Relaxed structures: I4/mcm Ta2Ni(101) on Fm-3m NdSb(100)

6 cells of Ta2Ni(101) on 7 of NdSb(100), with [11-1] along [01-3]; the film is strained by +2.0% and −3.4% in the plane and +0.7% along its normal. The learned potential PET-MAD placed the film on the substrate, for up to three pairs of terminations. DFT then relaxed up to 6 Å on each side of the interface, with the rest of the substrate held and the rest of the film rigid, and the same atoms of each slab alone.

The interface (28 Nd, 42 Ni, 28 Sb and 84 Ta atoms), relaxed in r2SCAN+rVV10:
182
Lattice="4.5158 9.0317 0 -13.5475 4.5158 0 0 0 38.4" pbc="T T F"
Sb -0.003 0.017 7.166
Sb -9.035 4.532 7.166
Sb -4.519 4.532 7.166
Sb -0.003 4.532 7.166
Sb -9.035 9.048 7.166
Sb -4.519 9.048 7.166
Sb -0.003 9.048 7.166
Nd -6.774 2.276 7.321
Nd -2.258 2.276 7.321
Nd -11.29 6.792 7.321
Nd -6.774 6.792 7.321
Nd -2.258 6.792 7.321
Nd 2.258 6.792 7.321
Nd -6.774 11.307 7.321
Nd 0 0.011 10.48
Sb -6.778 2.27 10.497
Sb -2.262 2.27 10.497
Nd -9.032 4.527 10.48
Nd -4.516 4.527 10.48
Nd 0 4.527 10.48
Sb -11.293 6.786 10.497
Sb -6.778 6.786 10.497
Sb -2.262 6.786 10.497
Sb 2.254 6.786 10.497
Nd -9.032 9.043 10.48
Nd -4.516 9.043 10.48
Nd 0 9.043 10.48
Sb -6.778 11.302 10.497
Nd -2.268 2.273 13.582
Sb -9.033 4.533 13.65
Sb -0.008 4.556 13.642
Sb -9.052 9.058 13.58
Nd -6.796 11.319 13.632
Sb -0.014 0.022 13.713
Nd -6.792 2.277 13.713
Sb -4.54 4.548 13.694
Nd -11.315 6.783 13.696
Nd -6.777 6.792 13.694
Nd -2.273 6.796 13.706
Nd 2.24 6.827 13.693
Sb -4.519 9.046 13.725
Sb -0.038 9.043 13.729
Sb -2.28 2.317 16.611
Nd -9.076 9.132 16.613
Nd 0.011 4.394 16.762
Nd -9.161 4.567 16.768
Sb -6.889 11.297 16.803
Nd -4.404 4.533 16.861
Nd -4.698 9.115 16.903
Nd 0.063 9.172 16.932
Nd -0.044 0.084 17.006
Sb -11.215 6.861 17.016
Sb -6.895 6.829 17.108
Sb -6.888 2.374 17.21
Sb 2.26 6.776 17.219
Sb -2.142 6.774 17.367
Ta -6.386 4.885 19.195
Ta -9.178 7.41 19.226
Ni -7.425 9.79 19.224
Ta -1.864 1.884 19.277
Ta 0.245 6.399 19.273
Ni -3.777 6.717 19.345
Ni 2.333 8.319 19.325
Ta -2.717 9.05 19.269
Ni -5.633 2.172 19.412
Ta -6.845 12.306 19.363
Ni 0.058 3.73 19.506
Ni -9.509 5.006 19.594
Ta -11.972 6.162 19.768
Ta -8.207 2.927 19.882
Ta -2.282 4.724 19.898
Ta -6.088 7.667 19.913
Ta -9.797 10.647 19.863
Ta 0.082 9.136 20.15
Ta -9.131 13.271 20.961
Ta -3.858 2.76 21.131
Ta -11.378 8.719 21.064
Ta -5.34 10.21 21.06
Ta -1.643 7.157 21.213
Ta -7.67 5.71 21.28
Ni -6.218 3.577 21.414
Ni -10.01 6.586 21.431
Ni -3.972 8.104 21.364
Ni 2.118 9.631 21.435
Ni -7.719 11.126 21.371
Ni -0.184 5.098 21.458
Ta -4.525 5.592 21.598
Ta -8.219 8.639 21.642
Ta 1.592 7.066 21.681
Ta -0.661 2.587 21.75
Ta -10.455 4.057 21.83
Ta -2.166 10.092 21.765
Ta -8.226 3.058 23.021
Ta -2.259 4.609 22.985
Ta -12.017 6.088 23.008
Ta -6.003 7.622 22.986
Ta -9.761 10.596 22.961
Ta 0.051 9.084 23.061
Ni -2.699 2.042 23.326
Ni -10.234 8.056 23.309
Ni -4.234 9.557 23.314
Ni -8.009 12.57 23.293
Ni -6.465 5.032 23.36
Ni -0.448 6.531 23.358
Ta -5.065 2.961 23.714
Ta 0.966 4.448 23.692
Ta -2.848 7.484 23.713
Ta 3.222 8.975 23.684
Ta -6.597 10.495 23.686
Ta -8.862 5.969 23.755
Ta -0.665 2.502 24.904
Ta -10.449 4.007 24.904
Ta -4.428 5.512 24.904
Ta 1.593 7.018 24.904
Ta -8.191 8.523 24.904
Ta -2.17 10.028 24.904
Ni -3.018 3.43 25.261
Ni -12.802 4.935 25.261
Ni -6.781 6.441 25.261
Ni -0.76 7.946 25.261
Ni -10.544 9.451 25.261
Ni -4.523 10.957 25.261
Ta -7.279 3.9 25.593
Ta -1.258 5.405 25.593
Ta -11.043 6.91 25.593
Ta -5.022 8.415 25.593
Ta 1 9.921 25.593
Ta -8.785 11.426 25.593
Ta -5.064 2.907 26.809
Ta 0.958 4.412 26.809
Ta -8.827 5.917 26.809
Ta -2.806 7.423 26.809
Ta 3.216 8.928 26.809
Ta -6.569 10.433 26.809
Ni 0.447 1.87 27.155
Ni -9.337 3.375 27.155
Ni -3.316 4.881 27.155
Ni 2.705 6.386 27.155
Ni -7.079 7.891 27.155
Ni -1.058 9.396 27.155
Ta -1.927 2.786 27.512
Ta -11.711 4.291 27.512
Ta -5.69 5.797 27.512
Ta 0.331 7.302 27.512
Ta -9.453 8.807 27.512
Ta -3.432 10.312 27.512
Ta -7.29 3.85 28.711
Ta -1.269 5.355 28.711
Ta -11.053 6.861 28.711
Ta -5.032 8.366 28.711
Ta 0.989 9.871 28.711
Ta -8.796 11.376 28.711
Ni 0.125 3.304 29.038
Ni -9.659 4.809 29.038
Ni -3.638 6.315 29.038
Ni 2.383 7.82 29.038
Ni -7.401 9.325 29.038
Ni -1.38 10.831 29.038
Ta -0.382 0.77 29.396
Ta -4.145 3.781 29.396
Ta 1.876 5.286 29.396
Ta -7.908 6.792 29.396
Ta -1.887 8.297 29.396
Ta -5.65 11.307 29.396
Ta -1.952 2.781 30.53
Ta -11.736 4.286 30.53
Ta -5.715 5.791 30.53
Ta 0.306 7.297 30.53
Ta -9.478 8.802 30.53
Ta -3.457 10.307 30.53
Ni -6.273 3.277 30.965
Ni -0.252 4.783 30.965
Ni -10.036 6.288 30.965
Ni -4.015 7.793 30.965
Ni 2.007 9.299 30.965
Ni -7.778 10.804 30.965
Ta 1.214 2.746 31.128
Ta -8.57 4.252 31.128
Ta -2.549 5.757 31.128
Ta 3.472 7.262 31.128
Ta -6.312 8.767 31.128
Ta -0.291 10.273 31.128

The strained slab of I4/mcm Ta2Ni(101) alone (42 Ni and 84 Ta atoms), relaxed in r2SCAN+rVV10:
126
Lattice="4.5158 9.0317 0 -13.5475 4.5158 0 0 0 25.6" pbc="T T F"
Ta -1.722 1.673 6.894
Ta -5.488 4.684 6.895
Ta 0.535 6.189 6.894
Ta -9.249 7.695 6.895
Ta -3.229 9.2 6.895
Ta -6.991 12.21 6.894
Ni -6.035 2.204 6.997
Ni -0.014 3.709 6.997
Ni -9.798 5.215 6.997
Ni -3.777 6.72 6.997
Ni 2.244 8.225 6.997
Ni -7.54 9.731 6.997
Ta -8.353 3.174 7.517
Ta -2.332 4.679 7.518
Ta -12.116 6.184 7.518
Ta -6.095 7.69 7.518
Ta -0.074 9.195 7.518
Ta -9.858 10.7 7.517
Ta -3.917 2.748 8.616
Ta 2.105 4.254 8.615
Ta -7.68 5.759 8.615
Ta -1.659 7.264 8.616
Ta 4.363 8.77 8.615
Ta -5.422 10.275 8.616
Ni -6.278 3.655 8.971
Ni -0.257 5.16 8.97
Ni -10.041 6.665 8.971
Ni -4.02 8.17 8.971
Ni 2.001 9.676 8.97
Ni -7.784 11.181 8.971
Ta -0.744 2.631 9.284
Ta -10.529 4.136 9.284
Ta -4.507 5.641 9.284
Ta 1.514 7.146 9.284
Ta -8.271 8.652 9.284
Ta -2.249 10.157 9.284
Ta -8.312 3.141 10.548
Ta -2.291 4.646 10.548
Ta -12.075 6.152 10.548
Ta -6.054 7.657 10.548
Ta -0.033 9.162 10.548
Ta -9.817 10.668 10.548
Ni -2.786 2.096 10.872
Ni -6.549 5.107 10.872
Ni -0.528 6.612 10.872
Ni -10.312 8.117 10.872
Ni -4.291 9.622 10.872
Ni -8.054 12.633 10.872
Ta -5.139 3.031 11.241
Ta 0.882 4.536 11.24
Ta -8.902 6.041 11.24
Ta -2.881 7.547 11.241
Ta 3.14 9.052 11.24
Ta -6.644 10.557 11.24
Ta -0.733 2.577 12.444
Ta -10.518 4.082 12.444
Ta -4.496 5.587 12.444
Ta 1.525 7.093 12.444
Ta -8.259 8.598 12.444
Ta -2.238 10.103 12.444
Ni -3.086 3.505 12.801
Ni -12.871 5.01 12.801
Ni -6.85 6.516 12.801
Ni -0.828 8.021 12.801
Ni -10.613 9.526 12.801
Ni -4.592 11.032 12.801
Ta -7.348 3.975 13.134
Ta -1.327 5.48 13.134
Ta -11.111 6.985 13.134
Ta -5.09 8.49 13.134
Ta 0.931 9.996 13.134
Ta -8.853 11.501 13.134
Ta -5.132 2.982 14.35
Ta 0.889 4.487 14.35
Ta -8.895 5.992 14.35
Ta -2.874 7.498 14.35
Ta 3.147 9.003 14.35
Ta -6.638 10.508 14.35
Ni 0.378 1.945 14.696
Ni -9.406 3.45 14.696
Ni -3.385 4.956 14.696
Ni 2.636 6.461 14.696
Ni -7.148 7.966 14.696
Ni -1.127 9.472 14.696
Ta -1.995 2.861 15.052
Ta -11.78 4.366 15.052
Ta -5.758 5.872 15.052
Ta 0.263 7.377 15.052
Ta -9.522 8.882 15.052
Ta -3.5 10.387 15.052
Ta -7.359 3.925 16.252
Ta -1.338 5.43 16.252
Ta -11.122 6.936 16.252
Ta -5.101 8.441 16.252
Ta 0.92 9.946 16.252
Ta -8.864 11.451 16.252
Ni 0.057 3.379 16.579
Ni -9.728 4.885 16.579
Ni -3.706 6.39 16.579
Ni 2.315 7.895 16.579
Ni -7.47 9.4 16.579
Ni -1.448 10.906 16.579
Ta -0.45 0.845 16.936
Ta -4.214 3.856 16.936
Ta 1.808 5.361 16.936
Ta -7.977 6.867 16.936
Ta -1.956 8.372 16.936
Ta -5.719 11.382 16.936
Ta -2.021 2.856 18.07
Ta -11.805 4.361 18.07
Ta -5.784 5.866 18.07
Ta 0.237 7.372 18.07
Ta -9.547 8.877 18.07
Ta -3.526 10.382 18.07
Ni -6.341 3.352 18.506
Ni -0.32 4.858 18.506
Ni -10.104 6.363 18.506
Ni -4.083 7.868 18.506
Ni 1.938 9.374 18.506
Ni -7.847 10.879 18.506
Ta 1.145 2.821 18.668
Ta -8.639 4.327 18.668
Ta -2.618 5.832 18.668
Ta 3.403 7.337 18.668
Ta -6.381 8.842 18.668
Ta -0.36 10.348 18.668

The interface (28 Nd, 42 Ni, 28 Sb and 84 Ta atoms), relaxed in r2SCAN+rVV10:
182
Lattice="4.5158 9.0317 0 -13.5475 4.5158 0 0 0 38.4" pbc="T T F"
Sb -0.003 0.017 6.896
Sb -9.035 4.532 6.896
Sb -4.519 4.532 6.896
Sb -0.003 4.532 6.896
Sb -9.035 9.048 6.896
Sb -4.519 9.048 6.896
Sb -0.003 9.048 6.896
Nd -6.774 2.276 7.051
Nd -2.258 2.276 7.051
Nd -11.29 6.792 7.051
Nd -6.774 6.792 7.051
Nd -2.258 6.792 7.051
Nd 2.258 6.792 7.051
Nd -6.774 11.307 7.051
Nd 0 0.011 10.211
Sb -6.778 2.27 10.228
Sb -2.262 2.27 10.228
Nd -9.032 4.527 10.211
Nd -4.516 4.527 10.211
Nd 0 4.527 10.211
Sb -11.293 6.786 10.228
Sb -6.778 6.786 10.228
Sb -2.262 6.786 10.228
Sb 2.254 6.786 10.228
Nd -9.032 9.043 10.211
Nd -4.516 9.043 10.211
Nd 0 9.043 10.211
Sb -6.778 11.302 10.228
Sb -9.081 4.527 13.338
Sb -9.031 9.041 13.314
Nd -6.766 11.288 13.285
Nd -2.235 2.317 13.425
Sb -13.516 4.536 13.429
Sb -4.511 4.523 13.403
Nd -11.324 6.816 13.364
Nd -6.751 6.787 13.36
Nd 2.248 6.783 13.382
Sb -0.002 9.05 13.414
Nd -2.292 11.262 13.397
Nd -2.259 6.78 13.505
Sb 0.014 4.55 13.565
Sb -4.549 9.036 13.567
Nd -9.056 4.58 16.403
Nd -8.909 9.008 16.359
Nd -4.741 4.328 16.55
Sb -6.837 6.684 16.466
Sb 2.503 6.787 16.499
Nd -0.014 0.122 16.563
Nd 0.118 9.177 16.553
Sb -2.543 11.222 16.567
Sb -2.146 2.439 16.656
Sb -2.238 6.774 17.104
Nd -4.589 8.812 17.116
Nd 0.168 4.826 17.161
Sb -11.167 6.93 17.486
Sb -7.046 11.346 18.097
Ni -0.399 2.481 18.609
Ni -4.106 5.876 18.679
Ni 1.753 7.4 18.741
Ni -7.77 8.832 18.748
Ni -1.762 10.313 18.745
Ni -10.173 4.479 18.768
Ta -2.777 3.579 19.232
Ta -10.412 9.736 19.186
Ta -4.18 11.383 19.19
Ta -6.552 6.674 19.252
Ta -0.639 8.117 19.299
Ta -12.522 5.098 19.415
Ta 1.547 3.273 20.317
Ta -2.266 6.21 20.314
Ta -5.866 9.382 20.31
Ta -4.469 1.731 20.365
Ta -8.225 4.812 20.427
Ta 3.745 7.763 20.36
Ni -0.775 4.17 20.523
Ni -6.756 2.734 20.646
Ni -4.556 7.274 20.609
Ni -8.311 10.249 20.571
Ni -10.529 5.744 20.723
Ni 1.441 8.714 20.651
Ta -5.073 4.653 20.832
Ta 0.925 6.113 20.826
Ta -2.832 9.188 20.849
Ta -1.337 1.601 20.881
Ta -8.855 7.687 20.854
Ta -6.561 12.19 20.969
Ta -2.841 3.696 22.175
Ta -12.649 5.207 22.246
Ta -6.588 6.713 22.196
Ta -0.612 8.184 22.214
Ta -10.374 9.701 22.167
Ta -4.323 11.236 22.19
Ni -1.084 5.643 22.502
Ni -10.856 7.181 22.549
Ni -4.839 8.686 22.528
Ni -8.615 11.663 22.535
Ni -3.345 1.135 22.554
Ni -7.07 4.161 22.564
Ta -5.691 2.092 22.943
Ta 0.322 3.594 22.881
Ta -3.449 6.611 22.904
Ta 2.568 8.097 22.928
Ta -7.192 9.623 22.879
Ta -9.463 5.103 22.956
Ta -1.295 1.633 24.081
Ta -5.044 4.648 24.085
Ta 0.965 6.127 24.081
Ta -8.806 7.667 24.081
Ta -2.8 9.156 24.072
Ta -6.562 12.155 24.095
Ni -3.642 2.549 24.46
Ni -7.405 5.559 24.46
Ni -1.384 7.064 24.46
Ni -11.169 8.57 24.46
Ni -5.147 10.075 24.46
Ni -8.911 13.086 24.46
Ta -7.904 3.018 24.792
Ta -1.883 4.523 24.792
Ta -11.667 6.029 24.792
Ta -5.646 7.534 24.792
Ta 0.375 9.039 24.792
Ta -9.409 10.544 24.792
Ta -5.679 2.022 26.035
Ta 0.342 3.527 26.035
Ta -9.442 5.032 26.035
Ta -3.421 6.538 26.035
Ta 2.6 8.043 26.035
Ta -7.184 9.548 26.035
Ni -0.17 0.992 26.361
Ni -3.933 4.002 26.361
Ni 2.088 5.507 26.361
Ni -7.697 7.013 26.361
Ni -1.675 8.518 26.361
Ni -5.439 11.529 26.361
Ta -2.535 1.907 26.705
Ta -6.298 4.918 26.705
Ta -0.277 6.423 26.705
Ta -10.061 7.928 26.705
Ta -4.04 9.434 26.705
Ta -7.803 12.444 26.705
Ta -7.906 2.983 27.895
Ta -1.885 4.489 27.895
Ta -11.669 5.994 27.895
Ta -5.648 7.499 27.895
Ta 0.373 9.004 27.895
Ta -9.411 10.51 27.895
Ni -0.492 2.41 28.286
Ni -10.277 3.916 28.286
Ni -4.255 5.421 28.286
Ni 1.766 6.926 28.286
Ni -8.019 8.431 28.286
Ni -1.998 9.937 28.286
Ta -4.724 2.886 28.587
Ta 1.297 4.391 28.587
Ta -8.487 5.896 28.587
Ta -2.466 7.402 28.587
Ta 3.555 8.907 28.587
Ta -6.229 10.412 28.587
Ta -2.491 1.93 29.951
Ta -6.254 4.941 29.951
Ta -0.233 6.446 29.951
Ta -10.017 7.951 29.951
Ta -3.996 9.456 29.951
Ta -7.76 12.467 29.951
Ni -6.785 2.377 30.192
Ni -0.763 3.883 30.192
Ni -10.548 5.388 30.192
Ni -4.527 6.893 30.192
Ni 1.495 8.399 30.192
Ni -8.29 9.904 30.192
Ta 0.704 1.778 30.435
Ta -9.08 3.283 30.435
Ta -3.059 4.788 30.435
Ta 2.962 6.294 30.435
Ta -6.822 7.799 30.435
Ta -0.801 9.304 30.435
Ta -4.758 2.891 31.416
Ta 1.263 4.397 31.416
Ta -8.522 5.902 31.416
Ta -2.501 7.407 31.416
Ta 3.521 8.912 31.416
Ta -6.264 10.418 31.416

The strained slab of I4/mcm Ta2Ni(101) alone (42 Ni and 84 Ta atoms), relaxed in r2SCAN+rVV10:
126
Lattice="4.5158 9.0317 0 -13.5475 4.5158 0 0 0 25.6" pbc="T T F"
Ni -0.404 2.803 6.458
Ni -10.188 4.309 6.458
Ni -4.167 5.814 6.458
Ni 1.854 7.319 6.458
Ni -7.93 8.825 6.458
Ni -1.909 10.33 6.458
Ta -2.851 3.706 6.983
Ta -12.635 5.212 6.983
Ta -6.614 6.717 6.983
Ta -0.593 8.222 6.983
Ta -10.377 9.727 6.983
Ta -4.356 11.233 6.983
Ta -4.514 1.802 8.045
Ta 1.507 3.307 8.045
Ta -8.277 4.812 8.045
Ta -2.256 6.317 8.045
Ta 3.765 7.823 8.045
Ta -6.019 9.328 8.045
Ni -6.831 2.764 8.301
Ni -0.809 4.269 8.301
Ni -10.594 5.774 8.301
Ni -4.572 7.279 8.301
Ni 1.449 8.785 8.301
Ni -8.336 10.29 8.301
Ta -1.351 1.671 8.52
Ta -5.115 4.682 8.52
Ta 0.907 6.187 8.52
Ta -8.878 7.692 8.52
Ta -2.857 9.198 8.52
Ta -6.62 12.208 8.52
Ta -2.863 3.727 9.876
Ta -12.648 5.232 9.876
Ta -6.626 6.737 9.876
Ta -0.605 8.243 9.876
Ta -10.39 9.748 9.876
Ta -4.369 11.253 9.876
Ni -3.351 1.181 10.217
Ni -7.114 4.192 10.216
Ni -1.093 5.697 10.216
Ni -10.877 7.202 10.216
Ni -4.856 8.708 10.216
Ni -8.62 11.718 10.216
Ta -5.719 2.136 10.602
Ta 0.302 3.641 10.602
Ta -9.483 5.146 10.602
Ta -3.462 6.652 10.602
Ta 2.56 8.157 10.602
Ta -7.225 9.662 10.602
Ta -1.307 1.677 11.762
Ta -5.07 4.688 11.762
Ta 0.951 6.193 11.762
Ta -8.833 7.698 11.762
Ta -2.812 9.204 11.762
Ta -6.575 12.214 11.762
Ni -3.66 2.592 12.138
Ni -7.423 5.603 12.138
Ni -1.402 7.108 12.138
Ni -11.187 8.614 12.138
Ni -5.165 10.119 12.138
Ni -8.929 13.129 12.138
Ta -7.922 3.062 12.47
Ta -1.901 4.567 12.47
Ta -11.685 6.072 12.47
Ta -5.664 7.578 12.47
Ta 0.357 9.083 12.47
Ta -9.427 10.588 12.47
Ta -5.697 2.066 13.713
Ta 0.324 3.571 13.713
Ta -9.46 5.076 13.713
Ta -3.439 6.581 13.713
Ta 2.582 8.087 13.713
Ta -7.202 9.592 13.713
Ni -0.188 1.035 14.039
Ni -3.951 4.046 14.039
Ni 2.07 5.551 14.039
Ni -7.715 7.056 14.039
Ni -1.693 8.562 14.039
Ni -5.457 11.572 14.039
Ta -2.553 1.951 14.382
Ta -6.316 4.962 14.382
Ta -0.295 6.467 14.382
Ta -10.079 7.972 14.382
Ta -4.058 9.477 14.382
Ta -7.821 12.488 14.382
Ta -7.924 3.027 15.573
Ta -1.903 4.532 15.573
Ta -11.687 6.038 15.573
Ta -5.666 7.543 15.573
Ta 0.355 9.048 15.573
Ta -9.429 10.553 15.573
Ni -0.51 2.454 15.963
Ni -10.295 3.959 15.963
Ni -4.273 5.465 15.963
Ni 1.748 6.97 15.963
Ni -8.037 8.475 15.963
Ni -2.016 9.98 15.963
Ta -4.742 2.929 16.264
Ta 1.279 4.435 16.264
Ta -8.505 5.94 16.264
Ta -2.484 7.445 16.264
Ta 3.537 8.95 16.264
Ta -6.247 10.456 16.264
Ta -2.509 1.974 17.628
Ta -6.272 4.984 17.628
Ta -0.251 6.49 17.628
Ta -10.035 7.995 17.628
Ta -4.014 9.5 17.628
Ta -7.777 12.511 17.628
Ni -6.803 2.421 17.869
Ni -0.781 3.926 17.869
Ni -10.566 5.432 17.869
Ni -4.545 6.937 17.869
Ni 1.477 8.442 17.869
Ni -8.308 9.947 17.869
Ta 0.686 1.821 18.112
Ta -9.098 3.327 18.112
Ta -3.077 4.832 18.112
Ta 2.944 6.337 18.112
Ta -6.84 7.843 18.112
Ta -0.819 9.348 18.112
Ta -4.777 2.935 19.093
Ta 1.245 4.44 19.093
Ta -8.54 5.946 19.093
Ta -2.518 7.451 19.093
Ta 3.503 8.956 19.093
Ta -6.282 10.461 19.093

The interface (28 Nd, 42 Ni, 28 Sb and 84 Ta atoms), relaxed in r2SCAN+rVV10:
182
Lattice="4.5158 9.0317 0 -13.5475 4.5158 0 0 0 38.4" pbc="T T F"
Sb -0.003 0.017 6.864
Sb -9.035 4.532 6.864
Sb -4.519 4.532 6.864
Sb -0.003 4.532 6.864
Sb -9.035 9.048 6.864
Sb -4.519 9.048 6.864
Sb -0.003 9.048 6.864
Nd -6.774 2.276 7.019
Nd -2.258 2.276 7.019
Nd -11.29 6.792 7.019
Nd -6.774 6.792 7.019
Nd -2.258 6.792 7.019
Nd 2.258 6.792 7.019
Nd -6.774 11.307 7.019
Nd 0 0.011 10.179
Sb -6.778 2.27 10.196
Sb -2.262 2.27 10.196
Nd -9.032 4.527 10.179
Nd -4.516 4.527 10.179
Nd 0 4.527 10.179
Sb -11.293 6.786 10.196
Sb -6.778 6.786 10.196
Sb -2.262 6.786 10.196
Sb 2.254 6.786 10.196
Nd -9.032 9.043 10.179
Nd -4.516 9.043 10.179
Nd 0 9.043 10.179
Sb -6.778 11.302 10.196
Nd -11.264 6.777 13.235
Nd -6.751 2.286 13.252
Sb 0.013 4.553 13.298
Nd -6.792 6.759 13.309
Nd 2.281 6.79 13.31
Sb -4.546 9.027 13.312
Nd -2.256 2.267 13.439
Sb -9.038 4.519 13.363
Nd -2.267 6.789 13.415
Nd -6.816 11.283 13.397
Sb -4.504 4.549 13.47
Sb -9.025 9.021 13.518
Sb 0.028 9.03 13.463
Sb 4.489 9.026 13.46
Sb -6.798 2.472 16.249
Sb -11.279 6.78 16.225
Nd 0.309 4.612 16.334
Nd -4.391 9.334 16.352
Nd -9.296 4.424 16.572
Nd 0.052 0.103 16.724
Nd -0.383 9.149 16.706
Sb -6.871 11.147 16.687
Sb -1.997 2.459 16.835
Nd -4.365 4.424 16.808
Sb -2.401 6.816 16.774
Nd -8.818 8.601 16.984
Sb -6.783 6.239 17.627
Sb 2.186 6.974 17.649
Ta -7.068 3.42 18.814
Ta -1.343 4.785 18.754
Ta -4.717 7.892 18.833
Ta 1.465 9.628 18.752
Ta -11 6.598 18.902
Ta -8.619 11.059 18.926
Ta -6.142 10.112 19.485
Ta -2.431 7.102 19.716
Ta 1.13 4.155 19.824
Ta -8.668 5.61 19.762
Ta -4.769 2.556 19.859
Ni -6.952 7.594 19.944
Ta 3.552 8.611 19.89
Ni -0.784 9.099 20.019
Ni -4.589 12.048 20.045
Ni 0.629 1.493 20.15
Ni -3.192 4.553 20.112
Ni 2.841 6.019 20.056
Ta 0.512 7.016 20.234
Ta -1.684 2.429 20.312
Ta -11.426 3.947 20.292
Ta -5.474 5.442 20.274
Ta -3.159 9.927 20.313
Ta -9.26 8.473 20.405
Ta -7.05 3.538 21.64
Ta -1.062 5.031 21.618
Ta -4.828 8.051 21.608
Ta -10.822 6.519 21.702
Ta 1.225 9.552 21.653
Ta -8.559 11.06 21.673
Ni -7.155 8.998 21.895
Ni 0.332 2.948 21.991
Ni -9.426 4.446 21.967
Ni -3.417 6 21.964
Ni 2.575 7.449 21.983
Ni -1.146 10.475 21.986
Ta 2.097 4.939 22.331
Ta -7.667 6.473 22.271
Ta -1.637 7.961 22.322
Ta -5.403 10.948 22.27
Ta -0.151 0.414 22.422
Ta -3.909 3.455 22.377
Ta -11.444 3.93 23.535
Ta -5.458 5.47 23.538
Ta -9.199 8.463 23.528
Ta -3.203 9.97 23.536
Ta -1.685 2.445 23.559
Ta 0.564 6.954 23.555
Ni -5.959 2.902 23.889
Ni 0.063 4.411 23.885
Ni -9.694 5.906 23.894
Ni -3.691 7.426 23.877
Ni 2.32 8.913 23.896
Ni -7.44 10.418 23.871
Ta -8.316 3.819 24.247
Ta -2.295 5.325 24.247
Ta -12.079 6.83 24.247
Ta -6.058 8.335 24.247
Ta -0.037 9.841 24.247
Ta -9.821 11.346 24.247
Ta -0.136 0.371 25.452
Ta -3.899 3.381 25.452
Ta 2.122 4.887 25.452
Ta -7.662 6.392 25.452
Ta -1.641 7.897 25.452
Ta -5.404 10.908 25.452
Ni -2.489 1.299 25.809
Ni -6.252 4.31 25.809
Ni -0.231 5.815 25.809
Ni -10.015 7.32 25.809
Ni -3.994 8.826 25.809
Ni -7.757 11.836 25.809
Ta -0.73 3.274 26.141
Ta -10.514 4.779 26.141
Ta -4.493 6.284 26.141
Ta 1.528 7.79 26.141
Ta -8.256 9.295 26.141
Ta -2.235 10.8 26.141
Ta -8.312 3.777 27.354
Ta -2.291 5.282 27.354
Ta -12.075 6.787 27.354
Ta -6.054 8.293 27.354
Ta -0.033 9.798 27.354
Ta -9.817 11.303 27.354
Ni -2.782 2.759 27.708
Ni -12.566 4.264 27.708
Ni -6.545 5.769 27.708
Ni -0.524 7.274 27.708
Ni -10.308 8.78 27.708
Ni -4.287 10.285 27.708
Ta -1.387 0.672 28.04
Ta -5.15 3.683 28.04
Ta 0.871 5.188 28.04
Ta -8.913 6.693 28.04
Ta -2.892 8.198 28.04
Ta -6.656 11.209 28.04
Ta -0.779 3.286 29.353
Ta -10.564 4.792 29.353
Ta -4.543 6.297 29.353
Ta 1.479 7.802 29.353
Ta -8.306 9.307 29.353
Ta -2.285 10.813 29.353
Ni -3.106 4.167 29.641
Ni -12.89 5.672 29.641
Ni -6.869 7.177 29.641
Ni -0.848 8.683 29.641
Ni -10.632 10.188 29.641
Ni -4.611 11.693 29.641
Ta -3.651 1.619 29.862
Ta -7.415 4.63 29.862
Ta -1.393 6.135 29.862
Ta -11.178 7.64 29.862
Ta -5.157 9.145 29.862
Ta -8.92 12.156 29.862
Ta -1.36 0.739 30.941
Ta -5.123 3.749 30.941
Ta 0.898 5.254 30.941
Ta -8.886 6.76 30.941
Ta -2.865 8.265 30.941
Ta -6.628 11.276 30.941
Ni 0.436 2.794 31.426
Ni -9.348 4.299 31.426
Ni -3.327 5.804 31.426
Ni 2.694 7.31 31.426
Ni -7.09 8.815 31.426
Ni -1.069 10.32 31.426
